Relaxed structures from a DFT study of gaseous Mo(CO)4(OH2); name: aquatetracarbonylmolybdenum

They can include metastable forms and fragments. An ion may have rearranged or come apart. Learned potentials proposed many of the starting structures.

The neutral form of Mo(CO)4(OH2) (4 C, 2 H, 1 Mo and 5 O atoms, singlet), relaxed in ωB97X-D3(BJ):
12
pbc="F F F"
Mo -0.143 0.077 0.316
C -0.855 1.886 0.281
O -1.275 2.957 0.259
C 0.378 0.381 -1.503
O 0.694 0.56 -2.598
C -1.949 -0.511 -0.429
O -2.947 -0.727 -0.939
C 1.638 0.923 0.839
O 2.61 1.492 1.027
O 0.447 -2.025 1.028
H 0.019 -2.781 0.615
H 1.384 -2.231 1.105

The cation of Mo(CO)4(OH2) (4 C, 2 H, 1 Mo and 5 O atoms, charge +1, doublet), relaxed in ωB97X-D3(BJ):
12
pbc="F F F"
Mo -0.115 0.093 0.226
C -0.884 1.982 0.254
O -1.31 3.028 0.275
C 0.39 0.478 -1.675
O 0.675 0.69 -2.748
C -1.948 -0.626 -0.426
O -2.946 -0.975 -0.822
C 1.71 0.848 0.859
O 2.698 1.301 1.164
O 0.462 -1.921 0.887
H -0.055 -2.726 0.76
H 1.321 -2.173 1.246

The anion of Mo(CO)4(OH2) (4 C, 2 H, 1 Mo and 5 O atoms, charge -1, doublet), relaxed in ωB97X-D3(BJ):
12
pbc="F F F"
Mo -0.187 0.15 0.355
C -0.79 1.945 0.013
O -1.14 3.03 -0.23
C 0.445 0.154 -1.455
O 0.801 0.23 -2.567
C -2.061 -0.515 -0.025
O -3.146 -0.851 -0.278
C 1.479 0.912 1.214
O 2.433 1.395 1.673
O 0.586 -2.147 0.803
H 0.121 -2.423 0.004
H 1.46 -1.88 0.494

The neutral form of Mo(CO)3(OH2) (3 C, 2 H, 1 Mo and 4 O atoms, singlet), relaxed in ωB97X-D3(BJ):
10
pbc="F F F"
Mo 0.419 0.267 -0.424
C -1.382 -0.313 -0.593
O -2.487 -0.65 -0.672
C -0.043 0.668 1.375
O -0.353 0.913 2.463
C -0.28 2.024 -0.822
O -0.722 3.067 -1.039
O 1.679 -1.668 -0.295
H 1.205 -2.451 -0.597
H 1.965 -1.857 0.606

The cation of Mo(CO)3(OH2) (3 C, 2 H, 1 Mo and 4 O atoms, charge +1, doublet), relaxed in ωB97X-D3(BJ):
10
pbc="F F F"
Mo 0.069 0.695 -0.071
C -0.73 -0.768 -1.087
O -1.161 -1.65 -1.66
C 1.299 0.995 -1.674
O 1.979 1.132 -2.565
C 1.269 -0.753 0.476
O 1.936 -1.625 0.764
O -1.322 0.684 1.639
H -1.653 1.421 2.168
H -1.686 -0.13 2.01

The anion of Mo(CO)3(OH2) (3 C, 2 H, 1 Mo and 4 O atoms, charge -1, doublet), relaxed in ωB97X-D3(BJ):
10
pbc="F F F"
Mo 0.431 0.223 -0.305
C -1.367 -0.374 -0.339
O -2.486 -0.715 -0.349
C -0.021 0.799 1.449
O -0.334 1.17 2.512
C -0.291 1.905 -0.879
O -0.769 2.919 -1.199
O 1.61 -1.78 0.046
H 2.217 -1.656 -0.713
H 1.01 -2.491 -0.222
